Relaxed crystal structures

Mn6Rh5Pt5Zn4 (P4/m), relaxed in PBE:
{"group": "P4/m", "cell": {"a": 8.904, "c": 3.572}, "sites": [["Mn", "4j", 0.2005, 0.0967, 0], ["Mn", "2e", 0.5, 0, 0], ["Zn", "4j", 0.2996, 0.3987, 0], ["Rh", "1b", 0, 0, 0.5], ["Pt", "4k", 0.1, 0.2982, 0.5], ["Rh", "4k", 0.3996, 0.1968, 0.5], ["Pt", "1d", 0.5, 0.5, 0.5]]}
